Relaxed surfaces of KAg3GaTa3O12 (R-3m)

Miller indices refer to the conventional cell with roughly a = 7.4 Å, c = 18.1 Å. A slab's termination, or an adsorbate's site, needn't be the most stable one. Unless it was free, the lattice is the bulk crystal's, which may come from another functional.

A (11-23) slab (12 Ag, 4 Ga, 4 K, 48 O and 12 Ta atoms, net moment 3.9 μB), relaxed in r2SCAN with the first 30 atoms held:
80
Lattice="7.2452 0 0 -3.5125 12.179 0 0 0 28.0409" pbc="T T F"
O 0.655 0.645 11.934
O 3.492 0.812 11.918
O 2.042 11.418 12.232
O 0.461 5.241 12.708
O 3.297 5.122 12.826
Ta 1.976 1.615 12.973
Ag 5.599 1.615 12.973
Ag 0.22 7.704 12.973
K 3.843 7.704 12.973
O -2.857 10.287 13.121
O -0.021 10.168 13.239
O 5.643 3.991 13.714
O 0.461 2.418 14.028
O 3.297 2.585 14.013
O 2.077 0.209 14.307
Ga 0.22 4.374 14.531
Ta 3.843 4.374 14.531
Ta -1.536 10.463 14.531
Ag 2.086 10.463 14.531
O -1.637 8.538 14.755
O 4.388 6.162 15.05
O -0.021 6.329 15.034
O 2.042 4.756 15.349
O -3.052 10.758 15.824
O -0.215 10.639 15.942
Ag 0.22 1.043 16.089
K 3.843 1.043 16.089
Ta -1.536 7.132 16.089
Ag 2.086 7.132 16.089
O 4.388 3.625 16.237
O 6.228 0.687 6.871
K 4.955 2.999 6.956
O -1.323 5.262 7.695
O 1.944 10.064 8.071
Ta 2.129 11.974 8.284
O 3.344 7.555 8.432
O 0.563 7.552 8.516
O 4.094 0.688 8.783
Ta -0.438 6.049 9.016
Ta 2.02 8.639 9.327
Ag 1.936 0.607 9.385
Ga 3.733 6.261 9.61
O 3.43 12.076 9.634
O 0.563 4.779 9.909
O 3.512 4.533 10.03
Ag 4.065 2.418 10.334
O -1.773 6.681 10.259
Ag -1.45 8.858 10.359
O 3.431 9.403 10.506
O 0.743 9.436 10.609
O 2.274 6.823 10.761
O -1.477 10.899 10.792
Ta 1.891 4.935 11.515
Ta 3.777 11.113 11.474
O 1.884 3.061 11.613
Ag 5.683 4.338 11.552
Ga 0.248 11.086 11.661
O -0.098 3.598 16.558
O 4.146 8.038 17.105
Ag 1.842 3.711 17.335
O -0.123 8.046 17.27
O -1.554 5.769 17.448
O 2.045 9.689 17.547
Ga 3.928 9.894 17.498
Ta 0.173 9.87 17.596
O 1.605 1.739 17.78
Ta 5.589 3.809 17.854
O 5.457 1.803 18.056
Ag 3.483 6.244 18.322
O -1.595 9.948 18.423
O 3.54 4.132 18.495
O 3.606 11.521 18.615
O 0.494 11.488 18.832
Ag -1.621 12.175 18.846
Ta 5.609 0.323 19.195
O -0.942 4.126 19.471
K -0.419 6.538 19.711
O 2.866 7.591 20.178
O 1.816 8.225 20.293
O 5.739 0.749 20.872

A (11-23) slab (12 Ag, 4 Ga, 4 K, 48 O and 12 Ta atoms, net moment 3.9 μB), relaxed in r2SCAN with the first 30 atoms held:
80
Lattice="7.2452 0 0 -3.5125 12.179 0 0 0 28.8149" pbc="T T F"
O 0.655 11.431 12.099
O 3.492 11.312 12.217
O 1.91 5.135 12.692
O 3.973 3.562 13.007
O -0.435 3.729 12.991
O 5.59 1.353 13.286
Ta 0.11 5.518 13.51
Ga 3.733 5.518 13.51
Ag -1.646 11.607 13.51
Ta 1.976 11.607 13.51
O 1.876 9.682 13.733
O 0.655 7.306 14.028
O 3.492 7.473 14.013
O -1.69 5.9 14.327
O 0.461 11.902 14.802
O 3.297 11.783 14.92
K 0.11 2.187 15.068
Ag 3.733 2.187 15.068
Ag -1.646 8.276 15.068
Ta 1.976 8.276 15.068
O 0.655 4.769 15.215
O 3.492 4.65 15.333
O -1.602 10.653 15.808
O 0.461 9.079 16.123
O 3.297 9.246 16.107
O 2.077 6.871 16.402
Ta 1.976 4.946 16.626
Ag 5.599 4.946 16.626
Ga 0.22 11.035 16.626
Ta 3.843 11.035 16.626
O -1.278 9.477 7.202
K 4.386 3.371 8.392
O -0.718 11.929 8.829
Ta -1.255 9.917 8.88
O -0.31 5.663 9.042
O 3.87 5.846 9.245
Ag 2.456 10.05 9.458
O -2.883 10.733 9.581
O 0.46 9.966 9.818
O 2.205 12.156 9.796
Ag 0.392 3.928 9.94
O -1.647 8.19 9.851
Ta -1.667 6.281 10.184
Ta 3.796 0.034 10.39
Ga 0.24 0.135 10.707
O 4.213 1.861 10.654
O 5.385 4.237 10.68
Ag 2.603 5.429 10.755
O -0.084 2.02 10.89
O 2.021 0.35 11.368
O 4.057 6.445 11.728
O -0.538 6.293 11.78
Ag 1.973 2.669 12.005
Ta 5.428 2.843 11.982
K 0.033 8.825 12.064
Ag 3.788 8.831 12.163
O 1.993 2.992 17.024
O 0.915 0.512 17.194
O 2.078 11.582 17.307
O 3.356 0.689 17.377
O 0.243 5.045 17.786
Ag 5.077 1.182 18.206
O 3.183 5.225 18.215
Ag -0.004 8.389 18.235
O -2.754 10.064 18.211
Ta 1.805 1.641 18.506
O 0.004 10.5 18.538
O -0.309 2.037 18.723
Ga -0.15 3.852 19.149
O 3.719 2.252 19.271
O 1.596 3.309 19.692
Ta 3.575 4.225 19.746
Ag 1.904 10.377 19.697
O 1.865 0.161 19.792
O 5.488 4.388 19.805
Ta -1.924 10.412 19.798
O -0.96 8.817 20.192
O 3.785 10.129 20.787
O 3.165 5.158 21.198
K 4.361 7.417 21.434

A (0001) slab (12 Ag, 4 Ga, 4 K, 48 O and 12 Ta atoms, net moment 6 μB), relaxed in r2SCAN with the first 34 atoms held:
80
Lattice="7.3544 0 0 0 12.7382 0 0 0 27.3011" pbc="T T F"
Ta 0 2.123 11.663
K 3.677 2.123 11.663
Ta 1.839 5.308 11.663
Ta 5.516 5.308 11.663
K 0 8.492 11.663
Ta 3.677 8.492 11.663
Ta 1.839 11.677 11.663
Ta 5.516 11.677 11.663
O 1.401 0.809 11.941
O 5.954 0.809 11.941
O 3.677 4.752 11.941
O 2.277 7.178 11.941
O 5.078 7.178 11.941
O 0 11.121 11.941
O 0 2.447 13.651
O 1.558 5.146 13.651
O 5.796 5.146 13.651
O 3.677 8.816 13.651
O 2.119 11.515 13.651
O 5.235 11.515 13.651
Ag 1.839 1.062 14.598
Ag 5.516 1.062 14.598
Ga 0 4.246 14.598
Ag 3.677 4.246 14.598
Ag 1.839 7.431 14.598
Ag 5.516 7.431 14.598
Ag 0 10.615 14.598
Ga 3.677 10.615 14.598
O 1.558 3.346 15.546
O 5.796 3.346 15.546
O 0 6.045 15.546
O 2.119 9.716 15.546
O 5.235 9.716 15.546
O 3.677 12.414 15.546
O 1.6 1.091 7.676
O 5.754 1.091 7.676
Ag 3.677 0.941 7.801
O 0 11.063 7.769
Ga 0 0.231 8.585
Ag 1.863 2.918 8.761
Ag 5.491 2.918 8.761
Ag 0 5.092 8.883
Ag 1.489 10.156 8.97
Ag 5.866 10.156 8.97
Ga 3.677 6.272 9.286
O 2.185 5.285 9.497
O 5.169 5.285 9.497
O 3.677 8.002 9.597
O 0 1.844 9.687
O 1.405 12.114 9.76
O 5.95 12.114 9.76
O 2.282 9.785 11.119
O 5.073 9.785 11.119
O 0 5.867 11.235
O 1.394 3.475 11.341
O 5.961 3.475 11.341
O 3.677 12.152 11.386
Ta 1.795 3.167 17.371
Ta 5.559 3.167 17.371
Ta 0 6.295 17.391
Ta 1.889 9.557 17.373
Ta 5.466 9.557 17.373
O 2.264 1.326 17.529
O 5.091 1.326 17.529
O 0 9.977 17.633
O 3.677 3.649 17.679
O 1.343 7.674 17.717
O 6.012 7.674 17.717
O 3.677 8.979 17.918
O 0 2.699 17.979
O 1.346 5.006 17.963
O 6.008 5.006 17.963
O 2.288 11.294 18.007
O 5.066 11.294 18.007
Ta 3.677 -0.001 18.062
K 3.677 6.329 18.465
K 0 12.706 18.522
O 3.677 0.334 19.771
O 3.075 3.227 20.72
O 4.279 3.227 20.72

A (01-15) slab (12 Ag, 4 Ga, 4 K, 48 O and 12 Ta atoms, net moment 4.6 μB), relaxed in r2SCAN with the first 26 atoms held:
80
Lattice="7.3544 0 0 3.6772 12.1303 0 0 0 27.8895" pbc="T T F"
O 7.354 11.08 11.566
O 7.354 6.696 12.036
O 2.277 5.277 12.186
O 5.078 5.277 12.186
O 2.119 0.655 12.789
O 5.235 0.655 12.789
Ta 3.677 4.262 13.066
K 7.354 4.262 13.066
Ag 5.516 10.327 13.066
Ag 9.193 10.327 13.066
O 5.235 7.869 13.342
O 9.473 7.869 13.342
O 2.277 3.246 13.945
O 5.078 3.246 13.945
O 7.354 1.827 14.095
Ta 1.839 1.475 14.607
Ta 5.516 1.475 14.607
O 3.677 5.507 14.648
Ga 3.677 7.54 14.607
Ag 7.354 7.54 14.607
O 3.677 9.573 14.565
O 3.677 1.123 15.119
O 5.078 11.834 15.269
O 9.631 11.834 15.269
O 5.235 7.211 15.871
O 9.473 7.211 15.871
O 5.378 2.357 7.684
O 3.083 0.774 7.756
O 6.999 0.172 8.067
Ta 5.003 0.663 8.383
O 7.329 8.133 8.507
Ta 1.466 0.277 8.623
O 8.372 10.815 8.621
O 7.836 4.449 8.663
Ag 5.781 3.988 8.787
Ga 7.507 6.312 8.954
K 3.424 9.168 9.047
O 5.622 10.709 9.102
Ag 3.655 5.539 9.292
O 5.805 5.97 9.627
O 9.149 6.486 9.687
Ta 7.328 9.59 9.705
O 4.824 1.045 10.123
Ag 1.974 3.558 10.075
O 1.424 1.259 10.154
O 5.95 8.764 10.784
O 8.731 8.917 10.802
O 3.693 7.428 11.062
O 3.491 2.873 11.586
Ta 9.21 7.118 11.639
Ag 7.231 0.704 11.72
Ga 3.693 0.941 11.724
Ta 5.482 7.095 11.661
K 7.314 10.553 15.95
Ta 3.698 10.764 16.119
Ag 2 4.57 16.216
Ag 4.992 5.136 16.253
O 1.418 2.308 16.398
O 5.798 2.345 16.454
O 9.653 9.656 16.896
O 5.031 9.662 17.094
O 7.326 8.13 17.265
Ag 4.316 1.241 17.385
Ga 7.329 1.862 17.56
Ta 9.217 7.902 17.641
O 3.751 12.118 17.641
Ta 5.464 7.993 17.859
O 5.813 5.828 18.138
O 3.641 7.507 18.299
O 6.91 11.974 18.258
O 8.718 6.18 18.634
O 7.547 3.28 18.716
O 5.556 1.23 18.905
Ag 9.511 11.322 19.018
Ta 7.261 5.082 19.117
O 9.023 9.283 19.296
Ag 7.075 10.213 19.331
O 5.895 8.454 19.61
O 6.789 5.311 20.807
K 4.435 6.576 20.797

A (10-11) slab (12 Ag, 4 Ga, 4 K, 48 O and 12 Ta atoms, net moment 3.5 μB), relaxed in r2SCAN with the first 30 atoms held:
80
Lattice="7.2452 0 0 -0.2201 12.6735 0 0 0 27.5389" pbc="T T F"
Ag 1.866 1.099 11.916
Ta 5.489 1.099 11.916
Ga 0 4.268 11.916
Ta 3.623 4.268 11.916
Ta 1.756 7.436 11.916
Ag 5.379 7.436 11.916
Ta -0.11 10.605 11.916
Ga 3.513 10.605 11.916
O 4.168 2.455 12.345
O 0.435 8.792 12.345
O 7.005 2.317 12.44
O 5.423 5.003 12.44
O 3.272 8.654 12.44
O 1.69 11.34 12.44
O 5.388 0.532 13.769
O 3.077 4.455 13.769
O 1.656 6.868 13.769
O 6.59 10.792 13.769
O 0.241 4.409 13.931
O 3.753 10.746 13.931
Ag 0 2.134 14.911
K 3.623 2.134 14.911
Ta 1.756 5.302 14.911
Ag 5.379 5.302 14.911
K -0.11 8.471 14.911
Ag 3.513 8.471 14.911
Ag 1.646 11.639 14.911
Ta 5.269 11.639 14.911
O 3.272 6.195 15.891
O 6.784 12.532 15.891
O 2.344 9.279 7.628
O 3.991 2.289 7.872
O 5.426 5.019 7.942
O 7.044 2.42 8.016
Ag 4.443 8.806 8.058
O 6.538 8.214 8.356
K 2.87 5.649 8.62
Ta 5.391 3.23 8.682
K 6.509 12.535 8.727
Ta 0.963 9.012 8.816
Ag 6.462 6.11 9.425
Ag 3.379 1.015 9.489
Ag 1.135 2.738 9.567
O 1.823 7.852 9.933
O 0.607 10.464 9.914
O 6.913 4.187 9.959
O 5.591 1.751 10.102
O 4.18 3.979 10.095
O 3.813 12.432 11.245
O 1.788 3.604 11.403
O 0.235 6.255 11.383
O 5.312 10.051 11.394
O 3.032 6.077 11.463
O 6.634 12.425 11.474
O 1.773 3.659 16.113
O 5.333 10.001 16.133
O 3.83 12.475 16.125
O 0.381 6.192 16.156
Ga 7.213 0.108 17.807
Ga 3.609 6.264 17.819
O 0.356 1.942 17.903
Ta 1.781 3.286 17.936
O 4.097 8.127 17.879
Ta 5.211 9.574 17.931
Ta 3.513 12.659 17.944
Ta 0.119 6.395 17.985
O 3.029 1.756 18.116
O 5.49 5.929 18.093
O 1.568 12.092 18.058
Ag 5.47 3.373 18.179
O 6.836 8.357 18.177
O 3.312 4.396 18.304
Ag 1.174 10.001 18.323
O 5.44 0.513 18.469
O 1.885 6.83 18.475
O 0.51 4.561 18.615
O 3.84 10.79 18.558
O 6.553 10.97 18.556
O 1.852 2.853 20.653
O 2.796 2.364 21.221
